Relaxed structures from a DFT study of Sn on S's site in free-standing monolayer 2H-MoS2

They can include metastable forms and reference structures, such as a clean host or a free molecule. Learned potentials proposed many of the starting structures, and made any amorphous part.

A slab (Mo36S71Sn, charge +1, net moment 1 μB), relaxed in HSE06:
108
Lattice="18.902 0 0 -9.451 16.3696 0 0 0 19" pbc="T T F"
S -0.009 1.813 7.472
S 3.144 1.841 7.533
S 15.738 1.826 7.526
S 1.591 4.529 7.534
S -1.596 4.571 7.502
S -7.866 15.43 7.502
S 7.876 15.445 7.526
S 6.294 1.831 7.587
S 9.449 1.827 7.594
S 12.602 1.83 7.585
S 4.724 4.546 7.593
S 7.87 4.549 7.6
S 11.018 4.549 7.593
S 14.163 4.55 7.573
S -3.16 7.283 7.565
S 0.005 7.285 7.559
S 3.158 7.263 7.588
S 6.299 7.27 7.6
S 9.444 7.271 7.597
S 12.592 7.275 7.584
S -4.728 10.002 7.575
S -1.572 10.008 7.57
S 1.584 10.005 7.58
S 4.731 9.997 7.595
S 7.873 9.996 7.594
S 11.021 9.996 7.584
S -6.299 12.719 7.564
S -3.144 12.731 7.57
S 0.008 12.736 7.579
S 3.158 12.732 7.586
S 6.31 12.727 7.586
S 9.447 12.719 7.574
S -4.714 15.459 7.557
S -1.569 15.467 7.579
S 1.579 15.467 7.585
S 4.727 15.461 7.577
Mo 0.042 0.013 9.01
Mo 1.513 2.691 9.039
Mo -1.544 2.758 9.01
Mo 3.128 0.004 9.075
Mo 6.296 0.004 9.121
Mo 9.453 0.004 9.135
Mo 12.612 0.008 9.129
Mo 15.781 0.017 9.091
Mo 4.7 2.726 9.131
Mo 7.868 2.729 9.144
Mo 11.029 2.732 9.142
Mo 14.193 2.737 9.118
Mo -0.008 5.433 9.076
Mo 3.136 5.435 9.131
Mo -3.149 5.456 9.103
Mo 6.293 5.452 9.15
Mo 9.447 5.455 9.147
Mo 12.599 5.459 9.134
Mo -4.727 8.184 9.125
Mo -1.577 8.182 9.111
Mo 1.576 8.178 9.122
Mo 4.722 8.177 9.145
Mo 7.873 8.182 9.148
Mo 11.024 8.183 9.138
Mo -6.302 10.912 9.125
Mo -3.15 10.913 9.12
Mo 0.003 10.912 9.123
Mo 3.154 10.913 9.136
Mo 6.305 10.914 9.142
Mo 9.452 10.91 9.134
Mo -7.875 13.643 9.103
Mo -4.728 13.641 9.11
Mo -1.574 13.644 9.123
Mo 1.582 13.645 9.131
Mo 4.738 13.646 9.129
Mo 7.892 13.652 9.119
S 3.06 1.795 10.631
S 15.842 1.829 10.631
S -1.546 4.518 10.629
S 1.51 4.478 10.632
S -0.004 7.25 10.646
S -7.884 15.498 10.628
S -4.749 15.469 10.645
S 7.93 15.535 10.631
S 6.279 1.812 10.679
S 9.451 1.818 10.688
S 12.623 1.824 10.677
S 4.707 4.536 10.687
S 7.871 4.543 10.697
S 11.03 4.548 10.691
S 14.189 4.552 10.666
S -3.144 7.269 10.662
S 3.134 7.259 10.68
S 6.295 7.272 10.697
S 9.452 7.276 10.694
S 12.606 7.278 10.682
S -4.722 10.005 10.671
S -1.575 9.998 10.665
S 1.572 9.998 10.674
S 4.724 10.004 10.689
S 7.879 10.006 10.691
S 11.031 10.007 10.682
S -6.303 12.741 10.661
S -3.155 12.735 10.665
S 0 12.732 10.672
S 3.159 12.738 10.679
S 6.316 12.748 10.678
S 9.462 12.74 10.667
S -1.582 15.46 10.673
S 1.584 15.465 10.679
S 4.756 15.478 10.659
Sn -0.184 1.711 11.528

A slab (Mo36S71Sn, net moment 2 μB), relaxed in HSE06:
108
Lattice="18.902 0 0 -9.451 16.3696 0 0 0 19" pbc="T T F"
S 0 1.819 7.55
S 3.168 1.817 7.567
S 6.305 1.822 7.613
S 9.451 1.821 7.62
S 12.597 1.822 7.611
S 15.734 1.818 7.565
S 4.73 4.549 7.612
S 7.877 4.548 7.623
S 11.024 4.549 7.622
S 14.172 4.55 7.611
S -1.583 4.563 7.565
S 1.583 4.563 7.566
S -3.155 7.278 7.611
S 0 7.284 7.603
S 3.156 7.277 7.612
S 6.303 7.276 7.622
S 9.451 7.275 7.626
S 12.599 7.276 7.622
S -4.728 10.003 7.62
S -1.577 10.006 7.613
S 1.577 10.006 7.613
S 4.728 10.002 7.62
S 7.877 10.002 7.622
S 11.026 10.002 7.623
S -6.301 12.727 7.613
S -3.149 12.73 7.614
S 0 12.732 7.615
S 3.149 12.73 7.613
S 6.302 12.727 7.612
S 9.451 12.727 7.612
S -7.865 15.446 7.567
S 7.866 15.446 7.566
S -4.718 15.456 7.605
S -1.573 15.46 7.614
S 1.572 15.46 7.614
S 4.719 15.456 7.603
Mo 0 0.007 9.074
Mo 3.141 0.006 9.131
Mo 15.762 0.006 9.129
Mo -1.569 2.725 9.073
Mo 1.569 2.725 9.074
Mo 14.184 2.727 9.148
Mo 0 5.445 9.129
Mo -3.145 5.451 9.148
Mo 3.145 5.451 9.149
Mo 7.879 13.649 9.149
Mo 6.3 0.001 9.158
Mo 9.451 0 9.164
Mo 12.603 0.001 9.156
Mo 4.718 2.727 9.15
Mo 7.874 2.728 9.168
Mo 11.028 2.728 9.167
Mo 6.3 5.456 9.168
Mo 9.451 5.456 9.172
Mo 12.602 5.456 9.167
Mo -4.724 8.183 9.167
Mo -1.576 8.183 9.156
Mo 1.576 8.183 9.156
Mo 4.725 8.183 9.167
Mo 7.876 8.185 9.172
Mo 11.027 8.185 9.172
Mo -6.301 10.915 9.168
Mo -3.15 10.913 9.164
Mo 0 10.912 9.162
Mo 3.151 10.913 9.164
Mo 6.302 10.915 9.167
Mo 9.451 10.914 9.168
Mo -7.878 13.648 9.15
Mo -4.727 13.642 9.158
Mo -1.576 13.642 9.162
Mo 1.576 13.642 9.162
Mo 4.727 13.642 9.156
S 3.1 1.815 10.677
S 6.288 1.818 10.707
S 9.451 1.817 10.714
S 12.615 1.818 10.705
S 15.802 1.815 10.676
S -1.546 4.506 10.675
S 1.546 4.506 10.676
S 4.715 4.541 10.702
S 7.873 4.545 10.718
S 11.03 4.545 10.717
S 14.187 4.541 10.701
S -3.143 7.265 10.705
S 0 7.26 10.691
S 3.143 7.265 10.706
S 6.297 7.274 10.717
S 9.451 7.275 10.72
S 12.605 7.273 10.717
S -4.724 10.004 10.714
S -1.574 9.999 10.708
S 1.574 10 10.708
S 4.724 10.005 10.714
S 7.875 10.008 10.717
S 11.027 10.007 10.718
S -6.306 12.743 10.707
S -3.153 12.735 10.709
S 0 12.732 10.709
S 3.154 12.735 10.708
S 6.306 12.744 10.706
S 9.451 12.744 10.702
S -7.897 15.506 10.677
S -4.739 15.468 10.693
S -1.579 15.461 10.709
S 1.58 15.461 10.709
S 4.74 15.468 10.691
S 7.897 15.507 10.676
Sn 0 1.82 11.45

A slab (Mo36S71Sn), relaxed in HSE06:
108
Lattice="18.902 0 0 -9.451 16.3696 0 0 0 19" pbc="T T F"
S -0.017 1.828 7.54
S 3.173 1.826 7.545
S -7.871 15.436 7.545
S 6.309 1.823 7.595
S 9.447 1.821 7.603
S 12.586 1.82 7.594
S 15.716 1.816 7.562
S 1.568 4.516 7.595
S -1.59 4.58 7.562
S 4.715 4.55 7.621
S 7.863 4.554 7.617
S 11.008 4.554 7.606
S 14.154 4.56 7.585
S -3.159 7.289 7.594
S 0.006 7.271 7.608
S 3.151 7.253 7.635
S 6.292 7.277 7.636
S 9.435 7.284 7.623
S 12.586 7.287 7.606
S -4.729 10.006 7.602
S -1.566 10 7.604
S 1.589 9.993 7.624
S 4.733 9.999 7.641
S 7.87 10.01 7.636
S 11.014 10.011 7.617
S -6.3 12.723 7.594
S -3.136 12.721 7.591
S 0.016 12.723 7.607
S 3.166 12.726 7.624
S 6.32 12.743 7.635
S 9.443 12.739 7.621
S -4.697 15.444 7.567
S -1.558 15.454 7.591
S 1.583 15.454 7.604
S 4.732 15.458 7.608
S 7.899 15.482 7.595
Mo 12.604 0.004 9.149
Mo 15.756 0.035 9.136
Mo 0.102 0.055 9.079
Mo 1.578 2.612 9.079
Mo 4.721 2.713 9.143
Mo 11.019 2.731 9.15
Mo 14.163 2.739 9.127
Mo 17.294 2.747 9.074
Mo -0.028 5.436 9.136
Mo 12.588 5.464 9.146
Mo 15.735 5.463 9.127
Mo -1.577 8.18 9.148
Mo 14.171 8.19 9.149
Mo -3.146 10.91 9.147
Mo -4.716 13.635 9.13
Mo -1.567 13.636 9.143
Mo -7.865 13.652 9.143
Mo -6.289 16.363 9.097
Mo -3.14 16.364 9.131
Mo 0.005 16.367 9.147
Mo 7.872 2.726 9.154
Mo 3.132 5.421 9.17
Mo 6.291 5.451 9.175
Mo 9.441 5.459 9.164
Mo 1.572 8.17 9.17
Mo 4.719 8.175 9.187
Mo 7.869 8.189 9.181
Mo 11.019 8.192 9.164
Mo -6.3 10.917 9.153
Mo 0.005 10.907 9.159
Mo 3.155 10.91 9.178
Mo 6.306 10.924 9.187
Mo 9.451 10.924 9.174
Mo 1.583 13.64 9.159
Mo 4.737 13.651 9.17
Mo 7.898 13.675 9.171
S 3.128 1.763 10.676
S 6.296 1.803 10.69
S 9.45 1.815 10.698
S 12.603 1.826 10.691
S 15.762 1.844 10.676
S 1.51 4.429 10.664
S -1.591 4.526 10.675
S 4.712 4.52 10.711
S 7.872 4.537 10.712
S 11.023 4.547 10.701
S 14.168 4.552 10.68
S 3.132 7.245 10.722
S -3.156 7.27 10.69
S -0.012 7.251 10.696
S 6.296 7.267 10.73
S 9.451 7.276 10.718
S 12.6 7.278 10.701
S -4.722 10.007 10.698
S -1.577 9.997 10.699
S 1.571 9.995 10.716
S 4.725 10.004 10.731
S 7.881 10.012 10.73
S 11.033 10.012 10.712
S -6.289 12.744 10.69
S -3.146 12.732 10.687
S 0.001 12.731 10.701
S 3.156 12.74 10.716
S 6.318 12.763 10.722
S 9.468 12.757 10.711
S -7.839 15.506 10.676
S -4.722 15.458 10.664
S -1.573 15.457 10.688
S 1.58 15.465 10.7
S 4.741 15.483 10.696
S 7.946 15.576 10.665
Sn -0.136 1.896 11.46

A slab (Mo36S71Sn), relaxed in HSE06:
108
Lattice="18.902 0 0 -9.451 16.3696 0 0 0 19" pbc="T T F"
S 0.002 1.82 7.549
S 3.169 1.817 7.556
S 6.307 1.821 7.602
S 9.453 1.821 7.61
S 12.6 1.823 7.603
S 15.74 1.82 7.563
S 7.879 4.549 7.612
S 11.027 4.549 7.615
S -1.583 4.558 7.568
S 1.582 4.564 7.556
S 4.731 4.55 7.601
S 14.174 4.55 7.607
S -3.155 7.276 7.609
S -0.001 7.281 7.599
S 3.155 7.279 7.602
S 6.304 7.277 7.612
S 9.453 7.277 7.618
S 12.601 7.276 7.618
S -4.728 10.002 7.617
S -1.578 10.005 7.609
S 1.576 10.005 7.606
S 4.729 10.004 7.61
S 7.878 10.003 7.615
S 11.027 10.003 7.618
S -6.303 12.727 7.609
S -3.151 12.729 7.609
S -0.001 12.731 7.607
S 3.149 12.729 7.604
S 6.304 12.728 7.604
S 9.453 12.728 7.608
S -7.87 15.448 7.569
S 7.871 15.449 7.564
S -4.721 15.456 7.599
S -1.574 15.459 7.606
S 1.572 15.46 7.604
S 4.718 15.455 7.591
Mo -0.002 0.015 9.078
Mo 3.138 0.006 9.126
Mo 6.299 0.002 9.149
Mo 12.602 0 9.146
Mo 15.758 0.004 9.121
Mo -1.564 2.719 9.078
Mo 1.578 2.729 9.066
Mo 4.721 2.727 9.139
Mo 14.185 2.727 9.143
Mo -3.145 5.449 9.148
Mo -0.002 5.442 9.126
Mo 3.147 5.453 9.138
Mo 1.576 8.182 9.149
Mo -7.879 13.649 9.148
Mo 4.727 13.642 9.146
Mo 7.879 13.649 9.144
Mo 9.451 0 9.155
Mo 7.875 2.728 9.157
Mo 11.029 2.728 9.159
Mo 6.301 5.456 9.157
Mo 9.452 5.456 9.164
Mo 12.603 5.456 9.162
Mo -4.724 8.183 9.164
Mo -1.575 8.183 9.152
Mo 4.726 8.184 9.157
Mo 7.876 8.186 9.164
Mo 11.027 8.185 9.167
Mo -6.301 10.915 9.164
Mo -3.15 10.913 9.16
Mo 0 10.912 9.155
Mo 3.151 10.913 9.155
Mo 6.302 10.916 9.159
Mo 9.451 10.915 9.162
Mo -4.727 13.642 9.153
Mo -1.576 13.642 9.155
Mo 1.576 13.641 9.152
S 3.104 1.818 10.668
S 6.289 1.819 10.696
S 9.452 1.817 10.704
S 12.614 1.816 10.697
S 15.799 1.808 10.671
S -1.544 4.505 10.676
S 1.551 4.507 10.668
S 4.716 4.542 10.691
S 7.873 4.545 10.707
S 11.029 4.544 10.71
S 14.186 4.54 10.698
S -3.142 7.265 10.703
S 0.002 7.259 10.686
S 3.145 7.265 10.696
S 6.297 7.274 10.707
S 9.451 7.275 10.713
S 12.605 7.273 10.713
S -4.723 10.004 10.71
S -1.573 10 10.703
S 1.575 9.999 10.7
S 4.724 10.005 10.704
S 7.875 10.007 10.71
S 11.026 10.007 10.713
S -6.305 12.744 10.703
S -3.152 12.735 10.704
S 0.001 12.732 10.701
S 3.153 12.735 10.698
S 6.305 12.744 10.697
S 9.45 12.744 10.699
S -7.896 15.509 10.676
S -4.739 15.47 10.686
S -1.579 15.462 10.7
S 1.579 15.461 10.698
S 4.737 15.466 10.682
S 7.891 15.508 10.671
Sn -0.043 1.796 11.451

A slab (Mo36S71Sn, charge -1, net moment 1 μB), relaxed in r2SCAN+rVV10:
108
Lattice="19.0338 0 0 -9.5169 16.4837 0 0 0 19" pbc="T T F"
S 0.007 1.838 7.622
S 3.205 1.821 7.603
S 6.36 1.828 7.627
S 9.519 1.829 7.634
S 12.678 1.828 7.626
S 15.834 1.82 7.595
S -1.578 4.578 7.62
S 1.59 4.599 7.61
S 4.769 4.585 7.625
S 7.939 4.582 7.637
S 11.107 4.582 7.64
S 14.278 4.581 7.637
S -3.171 7.322 7.646
S -0.001 7.325 7.639
S 3.176 7.334 7.632
S 6.35 7.334 7.639
S 9.523 7.333 7.647
S 12.693 7.33 7.65
S -1.589 10.07 7.646
S 1.582 10.072 7.639
S 4.759 10.075 7.639
S 7.935 10.08 7.645
S -6.348 12.825 7.646
S -3.174 12.815 7.644
S -0.005 12.813 7.639
S 3.164 12.813 7.633
S 6.341 12.818 7.632
S 9.52 12.829 7.642
S -7.925 15.577 7.616
S -4.751 15.562 7.632
S -1.584 15.56 7.634
S 1.577 15.56 7.629
S 4.739 15.556 7.617
S 7.914 15.56 7.599
S -4.76 10.073 7.653
S 11.106 10.08 7.652
Mo 18.999 0.017 9.137
Mo 1.623 2.749 9.136
Mo 17.422 2.703 9.136
Mo 3.184 0.016 9.178
Mo 4.772 2.746 9.171
Mo 7.936 2.746 9.189
Mo 11.103 2.744 9.19
Mo 14.27 2.737 9.176
Mo -3.163 5.482 9.189
Mo 0.012 5.486 9.184
Mo 3.177 5.498 9.175
Mo 6.35 5.497 9.188
Mo 9.521 5.496 9.197
Mo 12.694 5.492 9.197
Mo -4.754 8.239 9.206
Mo -1.583 8.237 9.199
Mo 1.587 8.241 9.192
Mo 4.759 8.245 9.194
Mo 7.934 8.247 9.199
Mo 11.107 8.246 9.206
Mo -6.344 10.996 9.207
Mo -3.171 10.988 9.204
Mo -0.001 10.986 9.198
Mo 3.169 10.988 9.193
Mo 6.343 10.994 9.195
Mo 9.518 10.999 9.202
Mo -4.757 13.739 9.197
Mo -1.586 13.733 9.196
Mo 1.581 13.732 9.19
Mo 4.75 13.733 9.183
Mo 7.923 13.747 9.182
Mo -7.934 13.756 9.192
Mo -3.166 16.482 9.186
Mo -0.001 16.479 9.189
Mo 3.163 16.477 9.18
Mo 6.327 16.481 9.164
S 3.165 1.838 10.731
S 6.345 1.831 10.74
S 9.518 1.827 10.745
S 12.692 1.823 10.739
S 15.874 1.808 10.73
S -1.559 4.517 10.725
S 1.588 4.548 10.729
S 4.759 4.576 10.731
S 7.932 4.577 10.746
S 11.107 4.574 10.75
S 14.286 4.563 10.741
S 0.005 7.313 10.745
S 3.171 7.319 10.744
S 6.345 7.326 10.749
S 4.757 10.075 10.75
S 3.169 12.82 10.745
S 6.341 12.833 10.743
S 9.511 12.844 10.746
S -7.958 15.632 10.724
S -4.759 15.576 10.741
S -1.586 15.568 10.747
S 1.584 15.565 10.743
S 4.752 15.566 10.731
S 7.923 15.61 10.728
S -3.162 7.309 10.754
S 9.518 7.327 10.755
S 12.694 7.322 10.758
S -4.757 10.074 10.761
S -1.584 10.068 10.757
S 1.586 10.069 10.751
S 7.929 10.082 10.754
S 11.102 10.082 10.76
S -6.351 12.84 10.754
S -3.172 12.823 10.755
S 0 12.819 10.751
Sn 0.035 1.873 11.405

A slab (Mo36S71Sn, charge -1, net moment 1 μB), relaxed in HSE06:
108
Lattice="18.902 0 0 -9.451 16.3696 0 0 0 19" pbc="T T F"
S 0.006 1.826 7.626
S 3.184 1.809 7.608
S 6.316 1.815 7.63
S 9.453 1.817 7.637
S 12.591 1.816 7.631
S 15.722 1.807 7.602
S -1.567 4.547 7.627
S 11.031 4.55 7.644
S 14.18 4.549 7.643
S 1.578 4.569 7.617
S 4.736 4.554 7.63
S 7.884 4.55 7.64
S -0.001 7.271 7.646
S 3.153 7.284 7.637
S 6.306 7.284 7.642
S 9.457 7.282 7.649
S 1.571 10.001 7.644
S 4.725 10.006 7.643
S 7.88 10.011 7.648
S -6.304 12.736 7.649
S -3.152 12.726 7.647
S -0.006 12.724 7.643
S 3.141 12.724 7.637
S 6.297 12.73 7.636
S 9.453 12.741 7.646
S 4.705 15.448 7.622
S -7.87 15.468 7.62
S -4.72 15.456 7.637
S -1.574 15.452 7.637
S 1.565 15.452 7.634
S 7.857 15.452 7.604
S -3.149 7.27 7.651
S 12.606 7.279 7.653
S -4.727 10.003 7.656
S -1.578 9.999 7.65
S 11.029 10.01 7.654
Mo 18.869 0.013 9.131
Mo 1.617 2.731 9.135
Mo 17.298 2.685 9.135
Mo 3.161 0.016 9.175
Mo 4.741 2.728 9.168
Mo 7.882 2.727 9.184
Mo 11.025 2.725 9.186
Mo 14.17 2.719 9.174
Mo -3.142 5.445 9.188
Mo 0.012 5.446 9.184
Mo 3.157 5.461 9.173
Mo 6.307 5.46 9.183
Mo 9.455 5.459 9.191
Mo 12.605 5.455 9.193
Mo -4.721 8.182 9.202
Mo -1.573 8.18 9.197
Mo 1.576 8.184 9.189
Mo 4.727 8.188 9.189
Mo 7.879 8.191 9.193
Mo 11.029 8.189 9.199
Mo -6.301 10.92 9.201
Mo -3.15 10.912 9.199
Mo -0.002 10.91 9.194
Mo 3.147 10.911 9.189
Mo 6.299 10.918 9.191
Mo 9.451 10.923 9.196
Mo -4.724 13.644 9.192
Mo -1.576 13.638 9.191
Mo 1.569 13.637 9.186
Mo 4.716 13.637 9.179
Mo -7.879 13.659 9.187
Mo 7.868 13.651 9.179
Mo -3.144 16.368 9.182
Mo -0.002 16.365 9.184
Mo 3.14 16.363 9.176
Mo 6.28 16.367 9.161
S 3.15 1.826 10.721
S 6.303 1.818 10.727
S 9.452 1.815 10.732
S 12.602 1.81 10.727
S 15.76 1.795 10.721
S -1.552 4.489 10.718
S 1.582 4.52 10.72
S 4.728 4.545 10.719
S 7.877 4.546 10.733
S 11.029 4.543 10.737
S 14.184 4.533 10.73
S -3.142 7.26 10.743
S 0.005 7.263 10.735
S 3.151 7.27 10.733
S 6.301 7.276 10.735
S 9.452 7.277 10.741
S 12.604 7.272 10.745
S -4.725 10.005 10.748
S -1.574 9.999 10.745
S 1.575 10 10.739
S 4.724 10.006 10.737
S 7.874 10.012 10.74
S 11.025 10.012 10.746
S -6.306 12.75 10.741
S -3.151 12.734 10.742
S -0.001 12.73 10.738
S 3.147 12.731 10.733
S 6.297 12.743 10.731
S 9.446 12.754 10.733
S -7.901 15.52 10.714
S -4.726 15.469 10.728
S -1.576 15.46 10.734
S 1.572 15.457 10.731
S 4.717 15.458 10.719
S 7.866 15.5 10.716
Sn 0.037 1.865 11.398

A slab (Mo36S71Sn, charge -2), relaxed in r2SCAN+rVV10:
108
Lattice="19.0338 0 0 -9.5169 16.4837 0 0 0 19" pbc="T T F"
S 3.188 1.812 7.647
S 12.685 1.825 7.649
S 15.849 1.813 7.641
S -1.576 4.601 7.641
S 1.578 4.598 7.645
S 14.279 4.577 7.65
S -3.169 7.333 7.649
S 0.001 7.336 7.648
S -7.908 15.566 7.648
S 4.751 15.561 7.649
S 7.909 15.565 7.645
S 0.002 1.831 7.692
S 6.349 1.825 7.654
S 9.516 1.828 7.655
S 4.755 4.576 7.655
S 7.929 4.575 7.657
S 11.103 4.576 7.654
S 3.171 7.331 7.652
S 6.342 7.326 7.657
S 9.517 7.326 7.657
S 12.692 7.327 7.654
S -4.755 10.076 7.654
S -1.584 10.079 7.652
S 1.585 10.078 7.652
S 4.756 10.074 7.655
S 7.93 10.075 7.656
S 11.105 10.076 7.656
S -6.337 12.821 7.653
S -3.167 12.82 7.654
S 0 12.82 7.653
S 3.168 12.818 7.652
S 6.338 12.819 7.651
S 9.518 12.826 7.654
S -4.749 15.563 7.653
S -1.583 15.563 7.654
S 1.582 15.563 7.652
Mo 4.764 2.739 9.204
Mo 7.932 2.742 9.212
Mo 11.103 2.742 9.208
Mo 14.271 2.739 9.197
Mo 1.611 2.759 9.186
Mo 17.425 2.762 9.181
Mo -3.168 5.502 9.197
Mo -0.001 5.512 9.209
Mo 3.168 5.502 9.202
Mo 6.342 5.493 9.209
Mo 9.517 5.492 9.21
Mo 12.692 5.493 9.204
Mo -4.754 8.245 9.208
Mo 4.755 8.244 9.211
Mo 7.93 8.242 9.211
Mo 11.105 8.243 9.209
Mo -1.583 8.251 9.206
Mo 1.584 8.251 9.207
Mo -6.34 10.991 9.21
Mo -3.168 10.991 9.209
Mo 0.001 10.993 9.209
Mo 3.169 10.991 9.209
Mo 6.341 10.99 9.21
Mo 9.517 10.992 9.208
Mo -7.921 13.737 9.202
Mo -4.748 13.734 9.21
Mo -1.582 13.734 9.21
Mo 1.583 13.733 9.209
Mo 4.75 13.733 9.207
Mo 7.922 13.737 9.201
Mo -6.328 16.475 9.214
Mo -3.164 16.477 9.21
Mo 0.001 16.479 9.21
Mo 3.166 16.476 9.206
Mo 6.33 16.475 9.209
Mo 9.516 16.458 9.186
S 3.154 1.827 10.765
S 6.343 1.825 10.766
S 9.519 1.827 10.765
S 12.694 1.826 10.76
S 15.88 1.829 10.758
S -1.574 4.566 10.759
S 1.572 4.565 10.762
S 4.748 4.573 10.756
S 7.929 4.576 10.764
S 11.108 4.576 10.762
S 14.286 4.573 10.75
S -3.165 7.326 10.76
S 0 7.336 10.763
S 3.165 7.326 10.764
S 6.342 7.324 10.764
S 9.518 7.326 10.764
S 12.694 7.324 10.761
S -4.754 10.074 10.764
S -1.584 10.076 10.765
S 1.585 10.077 10.765
S 4.756 10.075 10.765
S 7.931 10.077 10.764
S 11.104 10.077 10.763
S -6.34 12.826 10.765
S -3.167 12.819 10.767
S 0.001 12.82 10.767
S 3.169 12.82 10.765
S 6.341 12.826 10.763
S 9.517 12.832 10.755
S -7.937 15.587 10.763
S -4.749 15.562 10.768
S -1.582 15.564 10.767
S 1.585 15.564 10.765
S 4.75 15.563 10.763
S 7.935 15.586 10.763
Sn -0.003 1.833 11.359

A slab (Mo36S71Sn, charge -2), relaxed in HSE06:
108
Lattice="18.902 0 0 -9.451 16.3696 0 0 0 19" pbc="T T F"
S -0.001 1.82 7.697
S 3.166 1.8 7.651
S 6.306 1.812 7.66
S 9.451 1.815 7.664
S 12.596 1.812 7.66
S 15.735 1.8 7.651
S 4.721 4.546 7.661
S 7.875 4.544 7.664
S 11.027 4.544 7.664
S 14.18 4.545 7.662
S -1.567 4.572 7.651
S 1.566 4.571 7.652
S -3.147 7.284 7.66
S 0 7.285 7.662
S 3.147 7.284 7.66
S 6.297 7.277 7.664
S 9.451 7.276 7.665
S 12.604 7.276 7.664
S -4.722 10.006 7.664
S -1.573 10.009 7.663
S 1.573 10.009 7.663
S 4.721 10.006 7.664
S 7.873 10.006 7.664
S 11.029 10.006 7.664
S -6.292 12.731 7.66
S -3.144 12.731 7.663
S 0 12.732 7.664
S 3.144 12.731 7.663
S 6.292 12.731 7.66
S 9.451 12.736 7.661
S -7.851 15.456 7.651
S -4.718 15.456 7.661
S -1.572 15.456 7.663
S 1.571 15.455 7.663
S 4.717 15.455 7.661
S 7.85 15.456 7.651
Mo 1.602 2.744 9.181
Mo 4.731 2.72 9.2
Mo 7.877 2.724 9.21
Mo 11.025 2.724 9.21
Mo 14.17 2.72 9.201
Mo 17.299 2.745 9.182
Mo -3.147 5.466 9.201
Mo -0.001 5.473 9.211
Mo 3.146 5.466 9.201
Mo 6.298 5.456 9.207
Mo 9.451 5.455 9.21
Mo 12.603 5.456 9.208
Mo -4.722 8.188 9.211
Mo -1.573 8.195 9.21
Mo 1.573 8.195 9.21
Mo 4.722 8.188 9.21
Mo 7.874 8.186 9.21
Mo 11.028 8.186 9.21
Mo -6.296 10.915 9.21
Mo -3.146 10.915 9.212
Mo 0 10.917 9.213
Mo 3.146 10.915 9.212
Mo 6.296 10.915 9.21
Mo 9.451 10.916 9.207
Mo -7.865 13.64 9.2
Mo -4.716 13.638 9.209
Mo -1.572 13.639 9.212
Mo 1.572 13.639 9.213
Mo 4.716 13.638 9.21
Mo 7.865 13.64 9.2
Mo 9.45 16.338 9.181
Mo -6.287 16.362 9.21
Mo -3.143 16.364 9.209
Mo 0 16.365 9.212
Mo 3.143 16.363 9.21
Mo 6.286 16.361 9.211
S 4.716 4.542 10.745
S 14.185 4.542 10.745
S 9.451 12.743 10.745
S 3.137 1.817 10.753
S 6.298 1.814 10.755
S 9.451 1.816 10.758
S 12.603 1.814 10.756
S 15.765 1.817 10.754
S -1.567 4.537 10.754
S 1.566 4.537 10.754
S 7.872 4.545 10.755
S 11.029 4.545 10.755
S -3.145 7.276 10.756
S 0 7.284 10.757
S 3.145 7.276 10.756
S 6.297 7.274 10.755
S 9.451 7.276 10.756
S 12.604 7.274 10.755
S -4.723 10.005 10.758
S -1.574 10.007 10.76
S 1.574 10.007 10.761
S 4.723 10.005 10.758
S 7.875 10.008 10.755
S 11.026 10.008 10.755
S -6.297 12.737 10.755
S -3.147 12.731 10.76
S 0 12.732 10.762
S 3.147 12.731 10.76
S 6.297 12.737 10.756
S -7.881 15.474 10.752
S -4.718 15.456 10.756
S -1.573 15.458 10.76
S 1.573 15.457 10.76
S 4.718 15.456 10.757
S 7.88 15.473 10.754
Sn -0.001 1.819 11.349
